Relaxed surfaces of Nb5Te2Tl2 (I4/mmm)

Miller indices refer to the conventional cell with roughly a = 3.4 Å, c = 34.8 Å. A slab's termination, or an adsorbate's site, needn't be the most stable one. Unless it was free, the lattice is the bulk crystal's, which may come from another functional.

A (001) slab (5 Nb, 2 Te and 2 Tl atoms), relaxed in r2SCAN+rVV10 with the first 4 atoms held:
9
Lattice="3.4391 0 0 0 3.4391 0 0 0 29.2546" pbc="T T F"
Te 0 0 12.572
Nb 1.72 1.72 14.074
Nb 0 0 15.636
Nb 1.72 1.72 17.218
Tl 0 0 7.25
Tl 1.72 1.72 9.687
Nb 0 0 18.797
Nb 1.72 1.72 20.348
Te 0 0 21.847

A (110) slab (25 Nb, 10 Te and 10 Tl atoms), relaxed in r2SCAN+rVV10:
45
Lattice="4.8636 0 0 -2.4318 17.2575 0 0 0 24.5073" pbc="T T F"
Te 2.432 4.129 6.648
Te 0 13.128 6.648
Tl 0 6.789 7.243
Tl 2.432 10.469 7.243
Nb 2.432 1.496 7.718
Nb 0 2.999 7.657
Nb 2.432 14.258 7.657
Nb 0 15.761 7.718
Nb 0 0 7.866
Nb 2.432 3.328 9.693
Tl 2.432 7.558 9.686
Tl 0 9.699 9.686
Nb 0 13.929 9.693
Te 0 4.835 9.758
Te 2.432 12.422 9.758
Nb 2.432 0 10.027
Nb 0 1.653 9.992
Nb 2.432 15.604 9.992
Nb 0 0 12.254
Nb 2.432 1.688 12.254
Nb 0 3.324 12.254
Te 2.432 4.707 12.254
Tl 0 7.527 12.254
Tl 2.432 9.731 12.254
Te 0 12.55 12.254
Nb 2.432 13.933 12.254
Nb 0 15.57 12.254
Nb 2.432 0 14.48
Nb 0 1.653 14.515
Nb 2.432 15.604 14.515
Te 0 4.835 14.75
Te 2.432 12.422 14.75
Nb 2.432 3.328 14.814
Tl 2.432 7.558 14.821
Tl 0 9.699 14.821
Nb 0 13.929 14.814
Nb 0 0 16.641
Nb 2.432 1.496 16.789
Nb 0 15.761 16.789
Nb 0 2.999 16.85
Nb 2.432 14.258 16.85
Tl 0 6.789 17.264
Tl 2.432 10.469 17.264
Te 2.432 4.129 17.859
Te 0 13.128 17.859

A (114) slab (25 Nb, 10 Te and 10 Tl atoms), relaxed in r2SCAN+rVV10 with the first 17 atoms held:
45
Lattice="4.8636 0 0 2.4318 17.9297 0 0 0 26.6632" pbc="T T F"
Tl 2.432 8.141 11.316
Nb 2.432 17.474 11.42
Nb 2.432 1.048 11.844
Te 4.864 10.819 12.071
Te 4.864 2.493 12.251
Nb 2.432 12.264 12.479
Nb 4.864 13.768 12.902
Tl 2.432 5.172 13.006
Nb 2.432 15.291 13.332
Tl 4.864 7.481 13.657
Nb 4.864 16.815 13.761
Nb 4.864 0.388 14.185
Te 2.432 10.159 14.412
Te 2.432 1.833 14.592
Nb 4.864 11.605 14.819
Nb 2.432 13.108 15.243
Tl 4.864 4.512 15.347
Te 4.867 12.728 6.865
Nb 2.435 13.63 8.03
Nb 4.866 15.066 8.478
Tl 2.435 6.038 8.713
Tl 4.865 9.115 8.897
Te 2.433 2.854 8.99
Nb 2.433 16.473 8.965
Nb 2.431 0.04 9.261
Nb 4.864 1.498 9.634
Te 2.434 11.358 9.646
Nb 4.866 12.808 9.958
Nb 2.433 14.333 10.637
Tl 4.865 5.704 10.888
Nb 4.864 15.871 11.105
Nb 4.863 14.711 15.558
Tl 2.431 6.948 15.776
Nb 2.43 16.249 16.026
Nb 4.862 17.774 16.706
Te 4.862 1.295 17.017
Nb 2.431 11.154 17.029
Nb 4.864 12.612 17.402
Te 4.863 9.798 17.673
Nb 2.431 14.109 17.698
Tl 2.43 3.537 17.767
Tl 4.861 6.614 17.95
Nb 4.861 15.517 18.185
Nb 2.429 16.952 18.633
Te 4.86 17.854 19.798

A (103) slab (20 Nb, 8 Te and 8 Tl atoms), relaxed in r2SCAN+rVV10 with the first 13 atoms held:
36
Lattice="3.4391 0 0 -1.7196 18.012 0 0 0 28.544" pbc="T T F"
Te 0 9.128 11.903
Nb 1.72 17.085 12.486
Tl 1.72 5.969 12.753
Nb 0 12.063 12.78
Tl 0 3.178 13.713
Nb 0 15.096 13.687
Nb 1.72 10.074 13.98
Te 1.72 0.019 14.564
Nb 1.72 13.087 14.881
Te 0 8.143 15.198
Nb 1.72 16.1 15.781
Tl 1.72 4.984 16.048
Nb 0 11.078 16.075
Nb 1.719 12.592 7.632
Te 0 10.391 8.302
Nb 1.719 14.989 8.35
Nb 1.72 17.401 9.083
Tl 1.719 7.349 9.535
Nb 0 13.037 9.655
Tl 0.001 4.218 10.474
Nb 0 15.89 10.505
Nb 1.719 10.917 10.587
Te 1.72 0.836 10.856
Nb 1.719 13.973 11.744
Tl 0 2.237 16.991
Nb 0 14.164 16.956
Nb 1.72 8.917 17.38
Te 0 17.066 17.887
Nb 1.719 12.198 17.996
Nb 0.001 10.26 18.998
Te 0 7.426 19.087
Tl 1.719 4.198 19.232
Nb 1.72 15.209 19.24
Nb -0.001 13.225 19.918
Tl 0.001 0.577 20.404
Te 0 15.633 21.453

A (112) slab (25 Nb, 10 Te and 10 Tl atoms), relaxed in r2SCAN+rVV10 with the first 16 atoms held:
45
Lattice="4.8636 0 0 0 17.4279 0 0 0 26.4319" pbc="T T F"
Nb 0 16.749 11.169
Nb 2.432 0.889 11.39
Nb 0 2.435 11.608
Te 2.432 3.922 11.818
Tl 0 6.678 12.206
Tl 2.432 9.054 12.541
Te 0 11.809 12.929
Nb 2.432 13.296 13.139
Nb 0 14.843 13.357
Nb 2.432 16.41 13.577
Nb 0 0.549 13.798
Nb 2.432 2.096 14.016
Te 0 3.583 14.226
Tl 2.432 6.338 14.614
Tl 0 8.714 14.949
Te 2.432 11.47 15.337
Te 0 13.023 7.455
Tl 0 6.982 7.834
Tl 2.432 10.244 7.85
Te 0 3.841 8.344
Nb 2.432 14.077 8.54
Nb 0 15.565 8.741
Nb 2.432 17.043 9.05
Nb 0 1.157 9.162
Nb 2.432 2.641 9.332
Tl 2.432 6.908 9.995
Tl 0 9.366 10.219
Te 2.432 12.055 10.47
Nb 0 13.546 10.563
Nb 2.432 15.129 11.006
Nb 2.432 14.522 15.649
Nb 0 12.857 15.664
Nb 0 16.117 15.831
Nb 2.432 0.292 16.088
Nb 0 1.917 16.586
Te 2.432 3.385 16.704
Tl 0 5.699 17.103
Tl 2.432 9.096 17.524
Nb 2.432 12.838 17.755
Nb 0 14.313 17.923
Nb 2.432 15.826 17.997
Nb 0 17.287 18.322
Te 0 11.532 18.548
Nb 2.432 1.335 18.585
Te 0 2.374 19.636

A (112) slab (25 Nb, 10 Te and 10 Tl atoms), relaxed in r2SCAN+rVV10 with the first 15 atoms held:
45
Lattice="4.8636 0 0 0 17.4279 0 0 0 26.4854" pbc="T T F"
Nb 2.432 2.096 11.273
Te 0 3.583 11.483
Tl 2.432 6.338 11.871
Tl 0 8.714 12.206
Te 2.432 11.47 12.594
Nb 0 12.957 12.804
Nb 2.432 14.503 13.022
Nb 0 16.071 13.243
Nb 2.432 0.21 13.464
Nb 0 1.757 13.681
Te 2.432 3.243 13.891
Tl 0 5.999 14.279
Tl 2.432 8.375 14.614
Te 0 11.131 15.002
Nb 2.432 12.617 15.212
Te 2.432 12.655 7.06
Tl 0 10.043 7.419
Nb 0 13.638 8.215
Te 2.432 3.447 8.357
Nb 2.432 15.128 8.458
Nb 0 16.589 8.807
Nb 2.432 0.669 8.92
Nb 0 2.166 9.089
Tl 0 6.267 9.446
Tl 2.432 8.907 9.776
Te 0 11.615 10.147
Nb 2.432 13.12 10.195
Nb 0 14.722 10.713
Nb 2.432 16.303 10.973
Nb 0 0.489 11.173
Nb 0 14.225 15.313
Nb 2.432 15.838 15.513
Nb 0 17.42 15.772
Nb 2.432 1.593 16.291
Te 0 3.098 16.338
Tl 2.432 5.807 16.709
Tl 0 8.447 17.04
Nb 0 12.547 17.397
Nb 2.432 14.044 17.566
Nb 0 15.553 17.678
Nb 2.432 17.013 18.028
Te 2.432 11.266 18.129
Nb 0 1.075 18.27
Tl 0 4.67 19.067
Te 2.432 2.059 19.425

A (116) slab (25 Nb, 10 Te and 10 Tl atoms), relaxed in r2SCAN+rVV10 with the first 19 atoms held:
45
Lattice="4.8636 0 0 0 18.7362 0 0 0 27.3579" pbc="T T F"
Nb 0 14.949 11.439
Te 0 9.722 11.87
Tl 2.432 4.002 12.092
Nb 2.432 16.407 12.055
Nb 2.432 11.105 12.454
Nb 0 17.845 12.664
Tl 0 6.212 13.026
Nb 0 12.544 13.063
Te 2.432 0.492 13.248
Nb 2.432 14.002 13.679
Te 2.432 8.775 14.11
Tl 0 3.055 14.332
Nb 0 15.46 14.295
Nb 0 10.158 14.694
Nb 2.432 16.898 14.903
Tl 2.432 5.265 15.266
Nb 2.432 11.597 15.302
Te 0 18.281 15.488
Nb 0 13.055 15.919
Te 0 12.411 6.918
Nb 2.432 13.12 8.21
Nb 0 14.488 8.818
Te 0 1.287 9.345
Te 2.432 10.63 9.506
Nb 2.432 15.83 9.486
Tl 0 4.353 10.011
Nb 0 12.016 10.038
Nb 0 17.333 10
Nb 2.432 18.676 10.497
Tl 2.432 7.365 10.893
Nb 2.432 13.426 10.863
Nb 2.432 14.567 16.49
Tl 2.432 2.214 16.625
Nb 2.432 9.389 16.836
Te 0 7.918 17.135
Nb 0 15.991 17.327
Nb 0 10.753 17.42
Tl 0 4.146 17.514
Te 2.432 17.37 17.822
Nb 2.432 12.217 17.908
Tl 2.432 6.146 18.612
Nb 0 13.553 18.58
Tl 0 0.758 18.721
Nb 2.432 14.927 19.161
Te 0 15.712 20.42

A (116) slab (40 Nb, 16 Te and 16 Tl atoms), relaxed in r2SCAN+rVV10 with the first 18 atoms held:
72
Lattice="4.8636 0 0 0 18.7362 0 0 0 34.0776" pbc="T T F"
Nb 2.432 16.898 14.903
Tl 2.432 5.265 15.266
Nb 2.432 11.597 15.302
Te 0 18.281 15.488
Nb 0 13.055 15.919
Te 0 7.828 16.35
Nb 2.432 14.513 16.535
Tl 2.432 2.108 16.572
Nb 2.432 9.211 16.934
Nb 0 15.951 17.143
Tl 0 4.318 17.506
Nb 0 10.65 17.542
Te 2.432 17.334 17.728
Nb 2.432 12.108 18.159
Te 2.432 6.881 18.589
Tl 0 1.161 18.812
Nb 0 13.566 18.775
Nb 0 8.264 19.174
Te 0 12.433 6.867
Nb 2.432 13.079 8.187
Nb 0 14.396 8.885
Te 0 0.985 9.053
Te 2.432 10.548 9.389
Nb 2.432 15.687 9.589
Nb 0 11.933 9.977
Nb 0 17.15 10.065
Tl 0 3.905 10.194
Nb 2.432 18.521 10.366
Nb 2.432 13.317 10.905
Tl 2.432 7.17 11.185
Nb 0 14.793 11.623
Te 0 9.666 11.772
Nb 2.432 16.314 12.175
Tl 2.432 3.774 12.276
Nb 2.432 10.992 12.297
Nb 0 17.773 12.691
Te 2.432 0.516 13.018
Nb 0 12.429 13.044
Tl 0 6.004 13.189
Nb 2.432 13.909 13.72
Te 2.432 8.784 14.108
Tl 0 2.936 14.33
Nb 0 15.421 14.337
Nb 0 10.169 14.619
Nb 2.432 15.007 19.447
Nb 2.432 9.721 19.744
Tl 2.432 3.47 19.893
Te 0 16.387 19.977
Nb 0 11.237 20.347
Te 0 5.824 20.865
Tl 2.432 0.304 21.02
Nb 2.432 12.705 21.026
Nb 2.432 7.211 21.456
Nb 0 14.149 21.766
Nb 0 8.822 21.865
Tl 0 2.531 21.979
Te 2.432 15.494 22.273
Nb 2.432 10.342 22.451
Nb 0 11.811 23.151
Tl 0 18.251 23.235
Nb 0 6.658 23.511
Te 2.432 5.194 23.88
Nb 2.432 8.038 24.018
Tl 2.432 1.578 24.132
Nb 2.432 13.228 24.091
Nb 0 9.474 24.474
Te 0 14.606 24.651
Nb 2.432 10.773 25.183
Tl 2.432 16.978 25.259
Tl 0 3.47 25.431
Nb 0 12.103 25.871
Te 2.432 12.783 27.172

A (111) slab (45 Nb, 18 Te and 18 Tl atoms), relaxed in r2SCAN+rVV10 with the first 29 atoms held:
81
Lattice="4.8636 0 0 -2.4318 34.6005 0 0 0 25.5006" pbc="T T F"
Te 2.432 21.679 10.833
Tl 0 24.455 11.029
Tl 2.432 26.848 11.197
Te 0 29.624 11.393
Nb 2.432 31.122 11.498
Nb 0 32.68 11.608
Nb 2.432 34.259 11.719
Nb 2.432 1.237 11.831
Nb 0 2.795 11.941
Te 2.432 4.293 12.046
Tl 0 7.069 12.242
Tl 2.432 9.462 12.41
Te 0 12.238 12.606
Nb 2.432 13.736 12.711
Nb 0 15.294 12.821
Nb 2.432 16.873 12.932
Nb 0 18.452 13.044
Nb 2.432 20.01 13.153
Te 0 21.508 13.259
Tl 2.432 24.284 13.455
Tl 0 26.677 13.623
Te 2.432 29.453 13.819
Nb 0 30.951 13.924
Nb 2.432 32.509 14.034
Nb 0 34.088 14.145
Nb 0 1.066 14.257
Nb 2.432 2.624 14.366
Te 0 4.122 14.472
Tl 2.432 6.898 14.667
Te 0 13.061 7.032
Tl 2.432 10.333 7.601
Te 0 21.359 7.665
Tl 0 7.054 7.858
Te 2.432 30.391 7.936
Nb 2.432 14.135 8.091
Nb 0 15.631 8.244
Nb 2.432 17.129 8.478
Nb 0 18.622 8.463
Nb 2.432 20.123 8.519
Tl 2.432 24 8.627
Tl 0 27.774 8.802
Te 0 4.025 8.903
Nb 0 31.343 9.188
Nb 2.432 32.815 9.357
Nb 0 1.261 9.535
Nb 0 34.35 9.551
Nb 2.432 2.768 9.687
Tl 2.432 7.184 10.002
Tl 0 9.618 10.056
Te 2.432 12.257 10.136
Nb 0 13.752 10.128
Nb 2.432 15.383 10.509
Nb 0 20.272 10.616
Nb 0 16.995 10.65
Nb 2.432 18.608 10.738
Tl 0 9.142 14.87
Te 2.432 11.877 15.058
Nb 2.432 15.06 15.119
Nb 0 16.675 15.199
Nb 0 13.383 15.277
Nb 2.432 18.302 15.347
Nb 0 19.954 15.701
Te 2.432 21.422 15.772
Tl 0 23.898 15.857
Tl 2.432 27.231 16.153
Nb 2.432 30.846 16.236
Nb 0 32.334 16.287
Nb 2.432 33.889 16.301
Nb 2.432 0.79 16.515
Nb 0 2.299 16.615
Tl 0 5.974 17.089
Nb 2.432 13.487 17.334
Te 0 29.722 17.318
Nb 0 14.983 17.393
Nb 2.432 16.499 17.364
Tl 2.432 9.79 17.463
Te 2.432 3.399 17.629
Nb 0 17.983 17.58
Nb 2.432 19.476 17.762
Te 0 12.276 18.27
Te 0 20.562 18.75
